Relaxed structures from a DFT study of the bcc Mo(110) / 12.5 F atoms per nm² / bcc Mo(110) junction

They can include metastable forms and reference structures, such as a clean host or a free molecule. Learned potentials proposed many of the starting structures, and made any amorphous part.

The stack (F7Mo77), relaxed in r2SCAN under constraints:
84
Lattice="7.7178 0 0 2.5726 7.2764 0 0 0 36" pbc="T T F"
Mo 3.859 0 6.5
Mo 1.286 0.91 6.5
Mo 6.432 1.819 6.5
Mo 3.859 2.729 6.5
Mo 1.286 3.638 6.5
Mo 6.432 4.548 6.5
Mo 3.859 5.457 6.5
Mo 9.004 6.367 6.5
Mo 0 0 8.728
Mo 5.145 0.91 8.728
Mo 2.573 1.819 8.728
Mo 7.718 2.729 8.728
Mo 5.145 3.638 8.728
Mo 2.573 4.548 8.728
Mo 7.718 5.457 8.728
Mo 5.145 6.367 8.728
Mo 6.448 1.812 10.941
Mo 3.863 2.709 10.946
Mo 8.994 6.384 10.923
Mo 1.281 0.917 10.966
Mo 1.307 3.644 10.984
Mo 6.44 4.533 10.952
Mo 3.851 5.449 10.969
Mo 6.42 7.254 10.97
Mo 5.193 3.624 13.147
Mo 2.544 4.601 13.098
Mo 5.166 6.388 13.147
Mo 5.166 0.86 13.161
Mo 2.552 1.759 13.202
Mo 7.699 2.745 13.208
Mo 7.756 5.417 13.193
Mo 2.592 7.266 13.204
F 3.478 3.314 14.475
Mo 6.596 7.229 15.308
Mo 6.399 1.688 15.375
Mo 6.493 4.563 15.411
Mo 1.055 1.027 15.504
Mo 8.98 6.478 15.485
Mo 8.719 3.666 15.613
F 2.748 4.825 16.132
F 5.162 3.122 16.188
F 4.673 6.594 16.161
F 3.262 1.589 16.457
F 5.688 4.932 17.452
Mo 4.906 1.076 18.005
Mo 7.485 2.959 18.006
Mo 7.329 0.366 18.089
F 3.692 3.418 18.105
Mo 2.21 5.065 18.141
Mo 7.512 5.872 18.053
Mo 2.036 2.121 18.178
Mo 4.726 6.651 18.33
Mo 3.53 0.351 20.279
Mo 0.947 1.292 20.348
Mo 6.109 2.171 20.308
Mo 3.578 3.086 20.317
Mo 8.663 4.007 20.3
Mo 8.666 6.726 20.344
Mo 6.13 4.893 20.372
Mo 3.516 5.843 20.362
Mo 4.808 1.268 22.544
Mo 2.256 2.184 22.533
Mo 4.797 3.991 22.536
Mo 7.365 5.801 22.529
Mo 7.368 0.351 22.572
Mo 7.384 3.071 22.561
Mo 2.225 4.898 22.56
Mo 4.808 6.736 22.564
Mo 3.519 0.355 24.778
Mo 0.947 1.265 24.778
Mo 6.092 2.174 24.778
Mo 3.519 3.084 24.778
Mo 8.664 3.994 24.778
Mo 6.092 4.903 24.778
Mo 3.519 5.813 24.778
Mo 8.664 6.722 24.778
Mo 7.378 0.355 27.006
Mo 4.806 1.265 27.006
Mo 2.233 2.174 27.006
Mo 7.378 3.084 27.006
Mo 4.806 3.994 27.006
Mo 2.233 4.903 27.006
Mo 7.378 5.813 27.006
Mo 4.806 6.722 27.006

The stack (F7Mo77), relaxed in r2SCAN under constraints:
84
Lattice="7.7178 0 0 2.5726 7.2764 0 0 0 36" pbc="T T F"
Mo 3.859 0 6.5
Mo 1.286 0.91 6.5
Mo 6.432 1.819 6.5
Mo 3.859 2.729 6.5
Mo 1.286 3.638 6.5
Mo 6.432 4.548 6.5
Mo 3.859 5.457 6.5
Mo 9.004 6.367 6.5
Mo 0 0 8.728
Mo 5.145 0.91 8.728
Mo 2.573 1.819 8.728
Mo 7.718 2.729 8.728
Mo 5.145 3.638 8.728
Mo 2.573 4.548 8.728
Mo 7.718 5.457 8.728
Mo 5.145 6.367 8.728
Mo 6.446 1.811 10.941
Mo 6.44 4.532 10.949
Mo 8.997 6.382 10.923
Mo 1.281 0.92 10.968
Mo 3.864 2.712 10.951
Mo 1.307 3.643 10.986
Mo 3.851 5.451 10.966
Mo 6.42 7.254 10.97
Mo 5.175 3.613 13.139
Mo 2.547 4.594 13.107
Mo 5.162 6.389 13.141
Mo 5.164 0.862 13.161
Mo 2.55 1.762 13.21
Mo 7.698 2.742 13.209
Mo 7.751 5.422 13.184
Mo 2.589 7.265 13.203
F 3.508 3.327 14.51
Mo 6.577 7.209 15.319
Mo 6.375 1.71 15.362
Mo 6.536 4.595 15.376
Mo 1.023 0.984 15.521
Mo 8.967 6.479 15.479
Mo 8.731 3.632 15.578
F 2.705 4.835 16.14
F 4.678 6.453 16.172
F 5.258 3.198 16.338
F 3.231 1.603 16.443
Mo 4.789 1.083 17.963
Mo 7.356 2.963 17.962
F 5.532 4.857 17.98
Mo 7.41 5.884 18.014
Mo 7.222 0.369 18.064
Mo 1.913 2.129 18.141
F 3.573 3.413 18.098
Mo 2.092 5.056 18.127
Mo 4.545 6.722 18.292
Mo 3.377 0.344 20.257
Mo 0.797 1.292 20.32
Mo 5.955 2.137 20.281
Mo 3.416 3.085 20.298
Mo 8.496 3.99 20.266
Mo 5.937 4.848 20.285
Mo 3.33 5.849 20.348
Mo 8.495 6.707 20.308
Mo 7.214 0.346 22.537
Mo 4.653 1.258 22.51
Mo 2.102 2.179 22.504
Mo 7.224 3.073 22.519
Mo 4.65 3.99 22.487
Mo 2.067 4.891 22.527
Mo 7.203 5.788 22.494
Mo 4.657 6.726 22.524
Mo 3.363 0.348 24.741
Mo 0.79 1.258 24.741
Mo 5.936 2.168 24.741
Mo 3.363 3.077 24.741
Mo 8.508 3.987 24.741
Mo 5.936 4.896 24.741
Mo 3.363 5.806 24.741
Mo 8.508 6.715 24.741
Mo 7.222 0.348 26.969
Mo 4.649 1.258 26.969
Mo 2.077 2.168 26.969
Mo 7.222 3.077 26.969
Mo 4.649 3.987 26.969
Mo 2.077 4.896 26.969
Mo 7.222 5.806 26.969
Mo 4.649 6.715 26.969

The stack (F7Mo77), relaxed in r2SCAN under constraints:
84
Lattice="7.7178 0 0 2.5726 7.2764 0 0 0 36" pbc="T T F"
Mo 3.859 0 6.5
Mo 1.286 0.91 6.5
Mo 6.432 1.819 6.5
Mo 3.859 2.729 6.5
Mo 1.286 3.638 6.5
Mo 6.432 4.548 6.5
Mo 3.859 5.457 6.5
Mo 9.004 6.367 6.5
Mo 0 0 8.728
Mo 5.145 0.91 8.728
Mo 2.573 1.819 8.728
Mo 7.718 2.729 8.728
Mo 5.145 3.638 8.728
Mo 2.573 4.548 8.728
Mo 7.718 5.457 8.728
Mo 5.145 6.367 8.728
Mo 6.442 1.814 10.939
Mo 9.005 6.387 10.924
Mo 1.279 0.924 10.959
Mo 3.876 2.716 10.962
Mo 1.307 3.647 10.981
Mo 6.432 4.531 10.955
Mo 3.849 5.455 10.972
Mo 6.423 7.245 10.957
Mo 2.576 1.729 13.127
Mo 2.535 4.589 13.101
Mo 5.156 6.381 13.132
Mo 0.005 0.011 13.222
Mo 5.162 0.867 13.156
Mo 7.673 2.746 13.207
Mo 5.171 3.624 13.16
Mo 7.765 5.423 13.195
F 2.844 3.167 14.644
Mo 6.624 7.269 15.291
F 4.939 3.42 15.424
Mo 6.54 4.66 15.373
Mo 0.999 1.039 15.542
Mo 6.386 1.743 15.486
Mo 9.008 6.528 15.511
Mo 8.744 3.718 15.7
F 2.771 4.916 16.128
F 4.698 6.608 16.11
F 3.319 1.597 16.441
F 5.64 4.827 17.368
Mo 4.919 1.04 17.974
Mo 7.467 2.927 17.966
F 3.742 3.355 18.019
Mo 7.509 5.783 17.98
Mo 7.346 0.309 18.087
Mo 2.061 2.072 18.144
Mo 2.231 4.992 18.146
Mo 4.744 6.604 18.28
Mo 3.54 0.285 20.24
Mo 0.96 1.236 20.313
Mo 6.114 2.113 20.269
Mo 3.585 3.031 20.278
Mo 8.668 3.95 20.276
Mo 6.14 4.833 20.329
Mo 3.532 5.782 20.328
Mo 8.675 6.67 20.306
Mo 7.379 0.292 22.533
Mo 4.82 1.209 22.508
Mo 2.267 2.125 22.496
Mo 7.395 3.015 22.524
Mo 4.808 3.934 22.501
Mo 2.235 4.842 22.524
Mo 7.375 5.746 22.495
Mo 4.82 6.68 22.525
Mo 3.53 0.298 24.741
Mo 0.957 1.208 24.741
Mo 6.102 2.117 24.741
Mo 3.53 3.027 24.741
Mo 8.675 3.936 24.741
Mo 6.102 4.846 24.741
Mo 3.53 5.755 24.741
Mo 8.675 6.665 24.741
Mo 7.388 0.298 26.969
Mo 4.816 1.208 26.969
Mo 2.243 2.117 26.969
Mo 7.388 3.027 26.969
Mo 4.816 3.936 26.969
Mo 2.243 4.846 26.969
Mo 7.388 5.755 26.969
Mo 4.816 6.665 26.969

The stack (F7Mo76), relaxed in r2SCAN under constraints:
83
Lattice="7.7178 0 0 2.5726 7.2764 0 0 0 36" pbc="T T F"
Mo 3.859 0 6.5
Mo 1.286 0.91 6.5
Mo 6.432 1.819 6.5
Mo 3.859 2.729 6.5
Mo 1.286 3.638 6.5
Mo 6.432 4.548 6.5
Mo 3.859 5.457 6.5
Mo 9.004 6.367 6.5
Mo 0 0 8.728
Mo 5.145 0.91 8.728
Mo 2.573 1.819 8.728
Mo 7.718 2.729 8.728
Mo 5.145 3.638 8.728
Mo 2.573 4.548 8.728
Mo 7.718 5.457 8.728
Mo 5.145 6.367 8.728
Mo 6.432 1.82 10.939
Mo 8.992 6.376 10.931
Mo 1.292 0.918 10.972
Mo 3.866 2.719 10.957
Mo 1.3 3.646 10.965
Mo 6.428 4.541 10.961
Mo 3.87 5.445 10.962
Mo 6.431 7.256 10.967
Mo 2.557 4.578 13.105
Mo 5.152 0.897 13.175
Mo 2.578 1.744 13.173
Mo 7.684 2.747 13.165
Mo 5.165 3.612 13.232
Mo 7.726 5.424 13.18
Mo 5.193 6.38 13.215
Mo 2.572 7.235 13.157
F 3.485 3.514 14.709
Mo 1.113 1.021 15.296
Mo 9.001 6.389 15.321
Mo 6.492 1.742 15.394
Mo 8.96 3.608 15.375
Mo 6.649 7.231 15.406
Mo 6.608 4.512 15.452
F 4.691 4.604 16.519
F 4.389 1.847 16.656
F 2.334 5.07 16.682
F 4.648 7.097 16.669
F 2.032 2.313 16.819
Mo 7.833 2.405 17.885
Mo 7.948 5.175 17.943
Mo 2.647 6.963 17.931
Mo 5.439 0.528 18.016
Mo 5.481 3.309 17.962
Mo 5.609 5.896 18.041
F 3.238 3.403 18.629
Mo 1.529 0.537 20.123
Mo 1.558 3.305 20.106
Mo 6.715 1.493 20.158
Mo 4.166 2.339 20.233
Mo 6.757 4.17 20.172
Mo 4.145 5.173 20.165
Mo 9.289 6.02 20.163
Mo 6.723 6.959 20.181
Mo 5.449 0.54 22.406
Mo 2.853 1.471 22.375
Mo 8.013 2.375 22.377
Mo 5.423 3.27 22.373
Mo 2.857 4.198 22.381
Mo 8.009 5.096 22.399
Mo 5.431 5.998 22.365
Mo 2.865 6.937 22.371
Mo 1.579 0.548 24.61
Mo 6.724 1.458 24.61
Mo 4.151 2.367 24.61
Mo 1.579 3.277 24.61
Mo 6.724 4.186 24.61
Mo 4.151 5.096 24.61
Mo 9.296 6.006 24.61
Mo 6.724 6.915 24.61
Mo 5.438 0.548 26.838
Mo 2.865 1.458 26.838
Mo 8.01 2.367 26.838
Mo 5.438 3.277 26.838
Mo 2.865 4.186 26.838
Mo 8.01 5.096 26.838
Mo 5.438 6.006 26.838
Mo 2.865 6.915 26.838

The stack (F7Mo78), relaxed in r2SCAN under constraints:
85
Lattice="7.7178 0 0 2.5726 7.2764 0 0 0 36" pbc="T T F"
Mo 3.859 0 6.5
Mo 1.286 0.91 6.5
Mo 6.432 1.819 6.5
Mo 3.859 2.729 6.5
Mo 1.286 3.638 6.5
Mo 6.432 4.548 6.5
Mo 3.859 5.457 6.5
Mo 9.004 6.367 6.5
Mo 0 0 8.728
Mo 5.145 0.91 8.728
Mo 2.573 1.819 8.728
Mo 7.718 2.729 8.728
Mo 5.145 3.638 8.728
Mo 2.573 4.548 8.728
Mo 7.718 5.457 8.728
Mo 5.145 6.367 8.728
Mo 3.867 5.43 10.942
Mo 6.445 7.265 10.939
Mo 1.29 0.911 10.953
Mo 6.413 1.859 10.99
Mo 3.861 2.718 10.971
Mo 8.982 3.661 10.975
Mo 6.408 4.574 10.957
Mo 8.996 6.402 10.967
Mo 0.097 0.01 13.026
Mo 2.656 1.788 13.081
Mo 2.633 4.583 13.069
Mo 7.565 2.779 13.159
Mo 7.549 5.521 13.191
Mo 5.122 6.347 13.234
Mo 4.998 0.986 13.296
Mo 5.15 3.62 13.311
F 1.629 3.126 14.372
F 9.353 5.881 14.432
F 7.651 1.265 14.698
Mo 4.038 5.389 15.499
Mo 6.266 7.275 15.639
Mo 6.31 4.738 15.716
Mo 3.862 2.82 15.755
Mo 6.05 1.898 16.05
F 2.178 1.617 16.186
F 7.779 3.097 16.24
F 2.082 4.665 16.297
Mo 8.533 6.536 16.288
F 3.022 7.014 16.4
Mo 4.826 3.817 18.177
Mo 4.807 6.481 18.235
Mo 4.773 1.12 18.266
Mo 2.242 1.974 18.331
Mo 7.369 2.938 18.308
Mo 7.315 5.689 18.309
Mo 7.358 0.214 18.376
Mo 2.188 4.667 18.419
Mo 3.475 0.16 20.488
Mo 0.939 1.088 20.486
Mo 6.053 1.998 20.509
Mo 3.512 2.887 20.5
Mo 8.629 3.819 20.505
Mo 6.059 4.716 20.497
Mo 3.499 5.605 20.483
Mo 8.645 6.563 20.524
Mo 7.358 0.166 22.729
Mo 4.781 1.081 22.73
Mo 2.206 1.991 22.728
Mo 7.358 2.897 22.739
Mo 4.784 3.813 22.724
Mo 2.217 4.717 22.728
Mo 7.35 5.621 22.733
Mo 4.787 6.545 22.726
Mo 3.496 0.17 24.958
Mo 0.924 1.079 24.958
Mo 6.069 1.989 24.958
Mo 3.496 2.898 24.958
Mo 8.641 3.808 24.958
Mo 6.069 4.717 24.958
Mo 3.496 5.627 24.958
Mo 8.641 6.536 24.958
Mo 7.355 0.17 27.186
Mo 4.782 1.079 27.186
Mo 2.21 1.989 27.186
Mo 7.355 2.898 27.186
Mo 4.782 3.808 27.186
Mo 2.21 4.717 27.186
Mo 7.355 5.627 27.186
Mo 4.782 6.536 27.186

The stack (F7Mo76), relaxed in r2SCAN under constraints:
83
Lattice="7.7178 0 0 2.5726 7.2764 0 0 0 36" pbc="T T F"
Mo 3.859 0 6.5
Mo 1.286 0.91 6.5
Mo 6.432 1.819 6.5
Mo 3.859 2.729 6.5
Mo 1.286 3.638 6.5
Mo 6.432 4.548 6.5
Mo 3.859 5.457 6.5
Mo 9.004 6.367 6.5
Mo 0 0 8.728
Mo 5.145 0.91 8.728
Mo 2.573 1.819 8.728
Mo 7.718 2.729 8.728
Mo 5.145 3.638 8.728
Mo 2.573 4.548 8.728
Mo 7.718 5.457 8.728
Mo 5.145 6.367 8.728
Mo 6.433 1.816 10.943
Mo 8.988 6.377 10.925
Mo 1.289 0.915 10.974
Mo 3.865 2.716 10.957
Mo 1.303 3.635 10.968
Mo 6.424 4.537 10.954
Mo 3.862 5.447 10.964
Mo 6.429 7.257 10.966
Mo 2.546 4.582 13.095
Mo 5.161 0.884 13.186
Mo 2.59 1.737 13.186
Mo 7.683 2.752 13.178
Mo 5.174 3.608 13.22
Mo 7.728 5.414 13.151
Mo 5.187 6.374 13.204
Mo 2.578 7.244 13.177
F 3.42 3.365 14.616
Mo 1.085 0.964 15.328
Mo 8.984 6.397 15.34
Mo 8.902 3.645 15.367
Mo 6.638 7.151 15.376
Mo 6.506 1.729 15.468
Mo 6.58 4.552 15.514
F 4.672 4.208 16.385
F 4.268 6.653 16.568
F 2.286 5.097 16.717
F 2.006 2.452 16.799
F 3.538 0.881 17.094
Mo 7.882 2.491 17.917
Mo 5.497 0.726 18.004
Mo 5.534 3.406 18.038
Mo 7.971 5.259 17.973
Mo 2.705 7.059 17.985
Mo 5.693 6.207 18.125
F 3.274 3.443 18.604
Mo 1.62 3.437 20.127
Mo 1.563 0.672 20.158
Mo 6.767 1.606 20.198
Mo 4.217 2.467 20.242
Mo 6.785 4.296 20.172
Mo 4.219 5.307 20.183
Mo 9.324 6.152 20.182
Mo 6.77 7.085 20.235
Mo 5.497 0.684 22.443
Mo 2.903 1.609 22.405
Mo 8.06 2.519 22.398
Mo 5.473 3.405 22.398
Mo 2.904 4.332 22.4
Mo 8.057 5.231 22.418
Mo 5.475 6.134 22.393
Mo 2.914 7.067 22.399
Mo 1.625 0.685 24.635
Mo 6.77 1.595 24.635
Mo 4.197 2.504 24.635
Mo 1.625 3.414 24.635
Mo 6.77 4.323 24.635
Mo 4.197 5.233 24.635
Mo 9.342 6.142 24.635
Mo 6.77 7.052 24.635
Mo 5.483 0.685 26.863
Mo 2.911 1.595 26.863
Mo 8.056 2.504 26.863
Mo 5.483 3.414 26.863
Mo 2.911 4.323 26.863
Mo 8.056 5.233 26.863
Mo 5.483 6.142 26.863
Mo 2.911 7.052 26.863

The stack (F7Mo80), relaxed in r2SCAN under constraints:
87
Lattice="7.7178 0 0 2.5726 7.2764 0 0 0 36" pbc="T T F"
Mo 3.859 0 6.5
Mo 1.286 0.91 6.5
Mo 6.432 1.819 6.5
Mo 3.859 2.729 6.5
Mo 1.286 3.638 6.5
Mo 6.432 4.548 6.5
Mo 3.859 5.457 6.5
Mo 9.004 6.367 6.5
Mo 0 0 8.728
Mo 5.145 0.91 8.728
Mo 2.573 1.819 8.728
Mo 7.718 2.729 8.728
Mo 5.145 3.638 8.728
Mo 2.573 4.548 8.728
Mo 7.718 5.457 8.728
Mo 5.145 6.367 8.728
Mo 1.285 0.911 10.952
Mo 6.429 1.819 10.955
Mo 3.86 2.728 10.954
Mo 9.003 3.639 10.954
Mo 6.434 4.548 10.955
Mo 3.86 5.456 10.952
Mo 9.004 6.37 10.954
Mo 6.431 7.274 10.954
Mo 0.004 0.005 13.187
Mo 5.146 0.901 13.203
Mo 2.576 1.814 13.188
Mo 7.718 2.732 13.195
Mo 5.146 3.635 13.195
Mo 2.569 4.553 13.188
Mo 7.717 5.466 13.203
Mo 5.142 6.362 13.187
Mo 1.332 0.884 15.317
Mo 6.43 1.807 15.308
Mo 3.862 2.718 15.303
Mo 9.001 3.649 15.303
Mo 6.433 4.56 15.308
Mo 3.813 5.483 15.317
Mo 9.054 6.379 15.36
Mo 6.382 7.264 15.36
F 6.424 0.441 17.245
F 3.926 1.415 17.23
F 1.3 2.276 17.202
F 6.432 3.184 17.231
F 3.846 4.092 17.202
F 8.937 4.953 17.23
F 6.44 5.927 17.246
Mo 5.142 0.916 19.136
Mo 2.534 1.774 19.077
Mo 7.735 2.721 19.134
Mo 5.129 3.647 19.134
Mo 2.612 4.594 19.077
Mo 7.722 5.452 19.136
Mo 5.139 6.42 19.127
Mo 2.579 7.224 19.127
Mo 6.429 1.823 21.248
Mo 3.848 2.733 21.241
Mo 1.297 3.635 21.241
Mo 6.434 4.545 21.248
Mo 3.857 0.008 21.255
Mo 1.279 0.906 21.261
Mo 3.866 5.461 21.261
Mo 9.006 6.36 21.255
Mo 7.717 0.003 23.493
Mo 5.145 0.911 23.49
Mo 2.571 1.82 23.49
Mo 7.719 2.732 23.489
Mo 5.144 3.636 23.489
Mo 2.575 4.548 23.49
Mo 7.718 5.456 23.49
Mo 5.147 6.365 23.493
Mo 3.859 0 25.717
Mo 1.287 0.91 25.717
Mo 6.432 1.82 25.717
Mo 3.859 2.729 25.717
Mo 1.287 3.639 25.717
Mo 6.432 4.548 25.717
Mo 3.859 5.458 25.717
Mo 9.004 6.367 25.717
Mo 0 0 27.945
Mo 5.145 0.91 27.945
Mo 2.573 1.82 27.945
Mo 7.718 2.729 27.945
Mo 5.145 3.639 27.945
Mo 2.573 4.548 27.945
Mo 7.718 5.458 27.945
Mo 5.145 6.367 27.945

The stack (F7Mo78), relaxed in r2SCAN under constraints:
85
Lattice="7.7178 0 0 2.5726 7.2764 0 0 0 36" pbc="T T F"
Mo 3.859 0 6.5
Mo 1.286 0.91 6.5
Mo 6.432 1.819 6.5
Mo 3.859 2.729 6.5
Mo 1.286 3.638 6.5
Mo 6.432 4.548 6.5
Mo 3.859 5.457 6.5
Mo 9.004 6.367 6.5
Mo 0 0 8.728
Mo 5.145 0.91 8.728
Mo 2.573 1.819 8.728
Mo 7.718 2.729 8.728
Mo 5.145 3.638 8.728
Mo 2.573 4.548 8.728
Mo 7.718 5.457 8.728
Mo 5.145 6.367 8.728
Mo 3.857 0.001 10.946
Mo 6.435 1.812 10.943
Mo 1.287 3.636 10.948
Mo 3.853 5.46 10.942
Mo 9.001 6.362 10.944
Mo 1.3 0.916 10.981
Mo 3.861 2.73 10.96
Mo 6.419 4.543 10.968
Mo 10.277 7.268 13.142
Mo 5.142 0.931 13.18
Mo 2.55 1.798 13.219
Mo 7.729 2.753 13.214
Mo 5.159 3.627 13.167
Mo 2.604 4.538 13.191
Mo 7.719 5.451 13.153
Mo 5.174 6.349 13.231
Mo 6.505 1.795 15.241
Mo 1.169 0.854 15.271
Mo 3.855 5.46 15.255
Mo 8.991 6.271 15.318
Mo 8.961 3.827 15.403
Mo 6.478 7.119 15.401
Mo 6.515 4.605 15.528
F 4.822 1.471 16.576
F 4.717 3.982 16.567
F 2.482 2.959 16.825
F 2.573 0.535 16.993
F 8.039 1.432 17.16
F 3.513 6.004 17.412
F 8.901 6.939 17.421
Mo 7.71 5.453 18.457
Mo 7.628 2.891 18.58
Mo 5.349 6.326 18.59
Mo 5.224 0.969 18.733
Mo 2.739 1.964 18.715
Mo 5.313 3.672 18.668
Mo 2.639 4.52 18.743
Mo 3.943 0.022 20.756
Mo 1.384 0.979 20.768
Mo 6.507 1.842 20.798
Mo 3.943 2.791 20.843
Mo 1.334 3.69 20.772
Mo 6.512 4.598 20.832
Mo 3.915 5.521 20.804
Mo 9.084 6.404 20.818
Mo 0.073 0.051 23.027
Mo 5.219 0.968 23.044
Mo 2.636 1.862 23.006
Mo 7.793 2.78 23.04
Mo 5.225 3.693 23.042
Mo 2.653 4.596 23.043
Mo 7.801 5.52 23.019
Mo 5.22 6.422 23.039
Mo 3.933 0.053 25.259
Mo 1.361 0.962 25.259
Mo 6.506 1.872 25.259
Mo 3.933 2.781 25.259
Mo 1.361 3.691 25.259
Mo 6.506 4.601 25.259
Mo 3.933 5.51 25.259
Mo 9.079 6.42 25.259
Mo 0.075 0.053 27.487
Mo 5.22 0.962 27.487
Mo 2.647 1.872 27.487
Mo 7.792 2.781 27.487
Mo 5.22 3.691 27.487
Mo 2.647 4.601 27.487
Mo 7.792 5.51 27.487
Mo 5.22 6.42 27.487

The stack (F7Mo79), relaxed in r2SCAN under constraints:
86
Lattice="7.7178 0 0 2.5726 7.2764 0 0 0 36" pbc="T T F"
Mo 3.859 0 6.5
Mo 1.286 0.91 6.5
Mo 6.432 1.819 6.5
Mo 3.859 2.729 6.5
Mo 1.286 3.638 6.5
Mo 6.432 4.548 6.5
Mo 3.859 5.457 6.5
Mo 9.004 6.367 6.5
Mo 0 0 8.728
Mo 5.145 0.91 8.728
Mo 2.573 1.819 8.728
Mo 7.718 2.729 8.728
Mo 5.145 3.638 8.728
Mo 2.573 4.548 8.728
Mo 7.718 5.457 8.728
Mo 5.145 6.367 8.728
Mo 6.44 1.821 10.948
Mo 9.001 3.642 10.941
Mo 6.428 4.543 10.942
Mo 3.861 5.454 10.944
Mo 3.869 0 10.952
Mo 1.285 0.909 10.967
Mo 3.845 2.717 10.966
Mo 9.015 6.38 10.966
Mo 7.698 0.002 13.211
Mo 5.143 0.922 13.219
Mo 2.576 1.849 13.187
Mo 7.722 2.714 13.217
Mo 5.161 3.647 13.16
Mo 2.579 4.536 13.175
Mo 7.733 5.442 13.159
Mo 5.135 6.389 13.198
Mo 6.416 7.258 15.204
Mo 3.938 2.838 15.314
Mo 3.851 5.431 15.265
Mo 8.958 6.26 15.288
Mo 8.901 3.797 15.414
Mo 6.501 4.499 15.372
Mo 6.448 2.022 15.455
F 3.155 1.288 16.67
F 5.556 0.3 16.86
F 3.866 6.68 17.009
F 7.69 1.417 17.069
F 6.261 5.87 17.128
F 3.984 4.195 17.214
F 1.785 3.046 17.392
Mo 7.485 2.794 18.733
Mo 2.386 4.664 18.848
Mo 2.603 7.222 18.823
Mo 2.599 1.726 18.923
Mo 5.143 3.491 18.892
Mo 7.656 5.382 18.86
Mo 5.073 6.425 18.922
Mo 5.096 0.919 18.97
Mo 1.221 0.905 21.015
Mo 6.407 1.786 21.037
Mo 3.786 2.712 21.034
Mo 8.952 3.626 20.999
Mo 6.368 4.526 21.035
Mo 3.805 5.449 21.023
Mo 8.95 6.346 21.051
Mo 6.401 7.238 21.073
Mo 5.091 0.888 23.281
Mo 2.521 1.798 23.27
Mo 7.667 2.704 23.272
Mo 5.095 3.614 23.271
Mo 2.518 4.522 23.27
Mo 7.673 5.429 23.272
Mo 5.088 6.344 23.273
Mo 10.243 7.25 23.27
Mo 1.235 0.885 25.499
Mo 6.38 1.794 25.499
Mo 3.808 2.704 25.499
Mo 8.953 3.613 25.499
Mo 6.38 4.523 25.499
Mo 3.808 5.432 25.499
Mo 8.953 6.342 25.499
Mo 6.38 7.252 25.499
Mo 5.094 0.885 27.727
Mo 2.522 1.794 27.727
Mo 7.667 2.704 27.727
Mo 5.094 3.613 27.727
Mo 2.522 4.523 27.727
Mo 7.667 5.432 27.727
Mo 5.094 6.342 27.727
Mo 10.239 7.252 27.727

The stack (F7Mo76), relaxed in r2SCAN under constraints:
83
Lattice="7.7178 0 0 2.5726 7.2764 0 0 0 36" pbc="T T F"
Mo 3.859 0 6.5
Mo 1.286 0.91 6.5
Mo 6.432 1.819 6.5
Mo 3.859 2.729 6.5
Mo 1.286 3.638 6.5
Mo 6.432 4.548 6.5
Mo 3.859 5.457 6.5
Mo 9.004 6.367 6.5
Mo 0 0 8.728
Mo 5.145 0.91 8.728
Mo 2.573 1.819 8.728
Mo 7.718 2.729 8.728
Mo 5.145 3.638 8.728
Mo 2.573 4.548 8.728
Mo 7.718 5.457 8.728
Mo 5.145 6.367 8.728
Mo 6.444 1.816 10.941
Mo 6.44 4.536 10.947
Mo 9 6.373 10.93
Mo 1.279 0.922 10.975
Mo 3.854 2.717 10.957
Mo 1.307 3.639 10.982
Mo 3.852 5.45 10.961
Mo 6.419 7.261 10.961
Mo 5.15 3.617 13.137
Mo 5.163 6.394 13.144
Mo 5.156 0.863 13.154
Mo 2.551 1.786 13.212
Mo 7.691 2.74 13.218
Mo 2.539 4.603 13.17
Mo 7.746 5.425 13.151
Mo 2.587 7.244 13.191
F 3.553 3.405 14.594
Mo 6.412 1.752 15.293
Mo 6.584 7.17 15.31
Mo 6.478 4.591 15.361
Mo 1.019 0.889 15.457
Mo 8.742 3.696 15.494
Mo 8.906 6.432 15.498
F 4.6 6.29 16.152
F 3.101 1.268 16.535
F 5.397 3.136 16.497
F 2.799 3.673 16.863
Mo 7.237 2.942 17.897
Mo 7.284 5.769 17.94
Mo 7.026 0.324 17.979
Mo 1.856 2.096 18.084
F 5.246 4.894 18.085
Mo 1.79 4.915 18.172
Mo 4.192 6.739 18.192
F 4.191 2.479 18.625
Mo 5.63 2.101 20.188
Mo 8.202 3.932 20.222
Mo 8.157 6.706 20.233
Mo 3.013 0.265 20.296
Mo 0.448 1.25 20.288
Mo 3.053 3.075 20.323
Mo 5.644 4.857 20.271
Mo 3.014 5.788 20.327
Mo 6.895 0.334 22.488
Mo 4.337 1.237 22.473
Mo 1.758 2.151 22.485
Mo 6.889 3.043 22.475
Mo 4.348 3.964 22.466
Mo 1.735 4.87 22.509
Mo 6.907 5.76 22.474
Mo 4.338 6.697 22.492
Mo 3.041 0.323 24.711
Mo 0.468 1.233 24.711
Mo 5.614 2.142 24.711
Mo 3.041 3.052 24.711
Mo 8.186 3.961 24.711
Mo 5.614 4.871 24.711
Mo 3.041 5.781 24.711
Mo 8.186 6.69 24.711
Mo 6.9 0.323 26.939
Mo 4.327 1.233 26.939
Mo 1.755 2.142 26.939
Mo 6.9 3.052 26.939
Mo 4.327 3.961 26.939
Mo 1.755 4.871 26.939
Mo 6.9 5.781 26.939
Mo 4.327 6.69 26.939
